Relaxed point defects in SiLi2MgTe4 (I-4)

Each is one defect in a periodic cell, named by the atoms that it adds and removes. Nearby atoms may have rearranged, and its site needn't be the most stable one. Unless it was free, the lattice is the bulk crystal's, which may come from another functional.

Si in place of one Te atom (Li12Mg6Si7Te23, charge -1, atomic moments summing to 0.4 μB), relaxed in r2SCAN+rVV10:
48
Lattice="-9.6012 3.2004 -5.921 -3.2004 9.6012 5.921 3.2004 9.6012 -5.921" pbc="T T T"
Li -6.442 9.506 -8.892
Te -7.17 14.228 -8.261
Te -4.648 10.974 -7.366
Te -8.105 8.095 -7.202
Si -9.426 15.683 -6.112
Li -6.246 12.788 -6.04
Si -3.194 9.522 -5.907
Si -9.565 9.713 -5.923
Si 3.086 9.436 -5.832
Li -0.04 12.818 -5.781
Li -6.509 19.216 -5.834
Li -6.593 6.216 -5.59
Te 1.598 7.714 -4.744
Te -8.235 17.472 -4.582
Te -8.107 11.24 -4.521
Te -4.712 14.593 -4.502
Te -4.701 8.11 -4.437
Te -1.799 11.027 -4.428
Si -8.584 4.266 -4.194
Li -9.172 6.795 -3.379
Mg 0.24 9.525 -3.2
Li -9.669 12.875 -2.967
Li -3.249 12.854 -3.034
Mg -6.562 16.066 -2.981
Mg -6.442 3.327 -2.885
Li -3.163 6.538 -2.851
Mg -6.367 9.751 -2.936
Mg -0.064 16.064 -2.876
Li -3.28 19.256 -2.885
Te -1.406 14.081 -1.574
Te -1.349 8.029 -1.451
Te -7.872 8.005 -1.384
Te -11.296 11.387 -1.399
Te -4.919 11.493 -1.358
Te -4.93 17.667 -1.413
Te -1.568 1.428 -1.278
Te -4.906 5.048 -1.338
Te -8.003 14.312 -1.308
Li -3.287 15.654 -0.258
Li -3.159 9.694 0.041
Si -6.428 6.509 0.05
Si -6.465 12.87 0.082
Te -1.469 5.081 1.411
Te -4.975 8.007 1.462
Te -7.93 11.375 1.484
Te -1.523 11.356 1.484
Te -5.007 14.334 1.538
Mg -3.252 12.756 3.056

Mg in place of one Li atom (Li23Mg13Si12Te48, charge +1), relaxed in r2SCAN+rVV10:
96
Lattice="-9.6012 -9.6012 -5.921 -9.6012 9.6012 5.921 -6.4008 6.4008 -11.8419" pbc="T T T"
Te -14.505 -1.733 -16.372
Mg -16.001 0 -14.794
Te -14.269 1.499 -13.218
Si -19.216 0.034 -11.808
Si -12.784 -0.039 -11.807
Li -9.604 3.186 -11.842
Li -16.03 3.256 -11.794
Si -19.202 6.414 -11.831
Te -11.365 -4.902 -10.421
Te -14.254 -1.512 -10.404
Te -17.748 1.508 -10.405
Te -11.372 1.491 -10.405
Te -20.644 4.897 -10.426
Te -14.24 4.909 -10.403
Te -7.839 4.899 -10.408
Te -17.763 7.906 -10.409
Te -11.379 7.909 -10.423
Li -12.801 -3.217 -8.876
Mg -9.589 -0.007 -8.88
Li -19.208 3.208 -8.87
Li -12.81 3.201 -8.873
Li -6.399 3.187 -8.88
Mg -16.003 6.409 -8.869
Mg -9.647 6.374 -8.918
Li -19.192 9.609 -8.876
Li -12.819 9.6 -8.878
Mg -16.002 -0.002 -8.848
Mg -22.371 6.358 -8.834
Te -14.514 -4.641 -7.352
Te -11.1 11.035 -7.352
Te -11.097 -1.775 -7.343
Te -20.897 1.753 -7.341
Te -14.498 1.759 -7.339
Te -8.101 1.756 -7.347
Te -17.496 4.638 -7.347
Te -11.105 4.636 -7.341
Te -4.703 4.622 -7.337
Te -8.128 8.1 -7.296
Te -20.895 8.163 -7.344
Te -14.502 8.161 -7.335
Te -17.5 11.046 -7.336
Si -9.561 -3.191 -5.946
Li -12.803 -0.003 -5.92
Li -6.392 0 -5.932
Si -16 3.201 -5.919
Si -9.601 3.191 -5.922
Li -6.375 6.336 -5.874
Li -19.189 6.388 -5.913
Li -12.807 6.398 -5.921
Si -16.001 9.602 -5.917
Li -12.809 12.8 -5.914
Te -11.098 -4.674 -4.534
Te -14.565 -1.7 -4.503
Te -8.164 -1.701 -4.488
Te -17.44 1.695 -4.501
Te -11.046 1.695 -4.506
Te -4.642 1.693 -4.494
Te -14.56 4.695 -4.496
Te -8.173 4.688 -4.487
Te -17.442 8.099 -4.498
Te -11.038 8.105 -4.498
Te -14.56 11.1 -4.497
Mg -6.352 -3.174 -3.001
Li -16.004 0.001 -2.964
Li -9.608 0.01 -2.964
Li -3.205 -0.01 -2.968
Mg -19.199 3.198 -2.988
Mg -12.795 3.203 -2.967
Mg -6.404 3.191 -2.962
Li -15.992 6.403 -2.969
Li -9.602 6.399 -2.957
Mg -12.805 9.608 -2.954
Mg -12.83 -3.155 -2.919
Te -17.707 -1.435 -1.419
Te -11.293 -1.427 -1.411
Te -4.895 -1.442 -1.411
Te -14.294 1.435 -1.436
Te -7.907 1.437 -1.427
Te -1.508 1.452 -1.431
Te -17.69 4.942 -1.43
Te -11.295 4.957 -1.427
Te -14.297 7.838 -1.429
Te -7.908 7.835 -1.418
Si -6.413 -0.002 -0.004
Si -0.036 -0.016 -0.024
Li -15.948 3.217 -0.036
Li -9.601 3.2 0.004
Li -3.253 3.172 -0.037
Si -12.789 6.405 -0.01
Si -6.407 6.394 0.003
Li -9.599 9.597 0.003
Si -12.796 12.785 0.008
Te -14.225 4.895 1.415
Te -7.844 4.902 1.43
Te -11.359 7.9 1.422
Mg -9.61 6.397 2.958

One interstitial Li atom (Li25Mg12Si12Te48, charge +1), relaxed in r2SCAN+rVV10:
97
Lattice="-9.6012 -9.6012 -5.921 -9.6012 9.6012 5.921 -6.4008 6.4008 -11.8419" pbc="T T T"
Te -14.562 -1.688 -16.357
Li -16.014 -0.017 -14.799
Te -17.706 -1.448 -13.263
Te -14.322 1.458 -13.27
Li -22.384 3.202 -11.861
Li -9.581 3.295 -11.86
Si -12.876 -0.01 -11.846
Li -16.025 3.214 -11.834
Te -11.369 -4.906 -10.41
Te -14.268 -1.509 -10.404
Te -17.764 1.497 -10.423
Te -11.346 1.462 -10.416
Te -20.621 4.889 -10.434
Te -14.228 4.887 -10.425
Te -7.83 4.918 -10.41
Te -17.741 7.882 -10.44
Te -11.363 7.898 -10.421
Mg -22.445 6.331 -8.968
Li -19.205 9.603 -9.012
Li -12.816 -3.217 -8.882
Mg -16.029 0.01 -8.864
Li -19.199 3.192 -8.887
Li -12.796 3.208 -8.869
Li -6.397 3.218 -8.881
Mg -15.991 6.381 -8.902
Mg -9.605 6.41 -8.882
Li -12.795 9.605 -8.891
Mg -9.602 0.001 -8.696
Te -17.488 4.632 -7.363
Te -11.089 4.637 -7.353
Te -20.961 8.153 -7.393
Te -17.446 11.048 -7.396
Te -14.503 -4.645 -7.342
Te -11.141 -1.792 -7.313
Te -20.899 1.769 -7.344
Te -14.497 1.752 -7.346
Te -8.07 1.793 -7.307
Te -4.703 4.649 -7.336
Te -14.483 8.139 -7.348
Te -11.102 11.035 -7.35
Li -19.203 9.601 -5.959
Si -15.998 -3.202 -5.922
Si -9.61 -3.224 -5.901
Li -19.201 0.006 -5.929
Li -12.818 0.004 -5.89
Li -6.393 -0.007 -5.894
Si -15.995 3.198 -5.922
Si -9.604 3.221 -5.894
Si -3.202 3.196 -5.919
Li -19.218 6.302 -5.946
Li -12.78 6.382 -5.915
Li -6.425 6.391 -5.922
Si -15.929 9.611 -5.929
Si -9.603 9.599 -5.924
Te -11.049 -4.72 -4.483
Te -14.571 -1.707 -4.486
Te -8.181 -1.701 -4.495
Te -17.445 1.703 -4.507
Te -11.044 1.71 -4.49
Te -4.645 1.708 -4.493
Te -14.568 4.711 -4.503
Te -8.165 4.712 -4.471
Te -17.46 8.14 -4.497
Te -11.043 8.1 -4.504
Te -14.543 11.114 -4.486
Mg -12.811 -3.209 -2.964
Mg -6.408 -3.184 -2.973
Li -16.008 0.005 -2.967
Li -9.61 0.005 -2.96
Li -3.207 0.01 -2.963
Mg -19.201 3.194 -2.968
Mg -12.811 3.21 -2.967
Mg -6.402 3.202 -2.954
Li -16.012 6.389 -2.953
Li -9.61 6.416 -2.954
Mg -12.774 9.598 -2.955
Te -17.7 -1.443 -1.42
Te -11.306 -1.446 -1.442
Te -4.907 -1.436 -1.437
Te -14.302 1.444 -1.436
Te -7.899 1.434 -1.431
Te -1.504 1.442 -1.435
Te -17.719 4.962 -1.433
Te -11.311 4.966 -1.435
Te -7.906 7.836 -1.416
Te -14.311 7.857 -1.44
Si -19.206 0.01 -0.014
Si -12.8 -0.001 -0.025
Si -6.401 0.003 -0.002
Li -16.006 3.204 -0.029
Li -9.6 3.203 -0.026
Li -3.204 3.193 -0.003
Si -12.809 6.411 -0.024
Te -14.264 4.923 1.398
Te -7.847 4.893 1.413
Te -11.387 7.922 1.406
Mg -9.565 6.477 2.873

Li in place of one Mg atom (Li25Mg11Si12Te48, charge -1), relaxed in r2SCAN+rVV10:
96
Lattice="-9.6012 -9.6012 -5.921 -9.6012 9.6012 5.921 -6.4008 6.4008 -11.8419" pbc="T T T"
Te -14.565 -1.698 -16.334
Li -16.011 0.004 -14.787
Te -14.293 1.431 -13.258
Te -17.712 -1.429 -13.247
Li -15.972 -3.143 -11.788
Si -19.189 0.042 -11.806
Si -12.817 -0.039 -11.814
Li -16.034 3.132 -11.786
Li -9.61 3.196 -11.834
Si -19.203 6.392 -11.841
Si -12.809 6.39 -11.837
Te -11.369 -4.9 -10.408
Te -14.267 -1.438 -10.367
Te -17.748 1.447 -10.357
Te -11.36 1.5 -10.425
Te -20.655 4.904 -10.415
Te -14.24 4.887 -10.408
Te -7.854 4.913 -10.413
Te -17.756 7.893 -10.421
Te -11.366 7.89 -10.413
Li -12.848 -3.184 -8.909
Li -16.003 0.005 -8.882
Mg -9.621 0.009 -8.879
Li -19.175 3.197 -8.909
Li -6.407 3.211 -8.873
Mg -22.402 6.407 -8.869
Mg -16.005 6.386 -8.877
Mg -9.599 6.419 -8.855
Li -19.201 9.597 -8.884
Li -12.807 9.603 -8.881
Li -12.815 3.166 -8.849
Te -11.116 -1.765 -7.356
Te -17.443 -1.743 -7.405
Te -14.561 1.742 -7.397
Te -20.895 8.158 -7.35
Te -11.108 11.04 -7.353
Te -14.506 -4.652 -7.333
Te -20.89 1.769 -7.344
Te -8.107 1.759 -7.342
Te -11.101 4.638 -7.347
Te -17.503 4.652 -7.335
Te -4.705 4.651 -7.334
Te -14.51 8.157 -7.343
Te -17.501 11.048 -7.344
Li -19.139 -0.043 -5.974
Li -12.867 0.03 -5.97
Si -15.969 3.185 -5.951
Si -9.617 -3.2 -5.926
Li -6.407 -0.001 -5.916
Si -22.399 3.202 -5.923
Si -9.603 3.205 -5.911
Li -19.204 6.398 -5.921
Li -12.801 6.398 -5.909
Si -16.003 9.603 -5.915
Li -12.799 12.796 -5.929
Te -11.05 -4.695 -4.491
Te -14.571 -1.713 -4.507
Te -8.171 -1.705 -4.495
Te -17.438 1.707 -4.51
Te -11.055 1.697 -4.505
Te -4.647 1.706 -4.497
Te -14.567 4.705 -4.487
Te -8.174 4.708 -4.483
Te -17.447 8.111 -4.484
Te -11.054 8.105 -4.503
Te -14.563 11.102 -4.486
Mg -12.824 -3.195 -2.959
Mg -6.418 -3.211 -2.952
Li -16.008 -0.003 -2.978
Li -9.622 -0.006 -2.959
Li -3.203 -0.002 -2.966
Mg -19.195 3.192 -2.981
Mg -12.809 3.203 -2.974
Mg -6.401 3.214 -2.958
Li -16.002 6.401 -2.957
Mg -12.782 9.606 -2.958
Li -9.598 6.435 -2.928
Te -11.301 -1.461 -1.408
Te -17.712 -1.444 -1.426
Te -4.906 -1.446 -1.431
Te -14.297 1.433 -1.432
Te -7.898 1.432 -1.436
Te -1.501 1.445 -1.427
Te -17.714 4.957 -1.428
Te -11.31 4.955 -1.427
Te -14.299 7.852 -1.424
Si -0.002 0.002 0.002
Li -16.001 3.198 -0.006
Li -9.598 3.198 -0.004
Li -3.212 3.201 0.001
Si -12.8 6.403 -0.002
Si -6.44 6.416 -0.029
Te -14.244 4.908 1.427
Te -7.849 4.892 1.425
Te -11.353 7.904 1.414
Mg -9.598 6.394 2.945
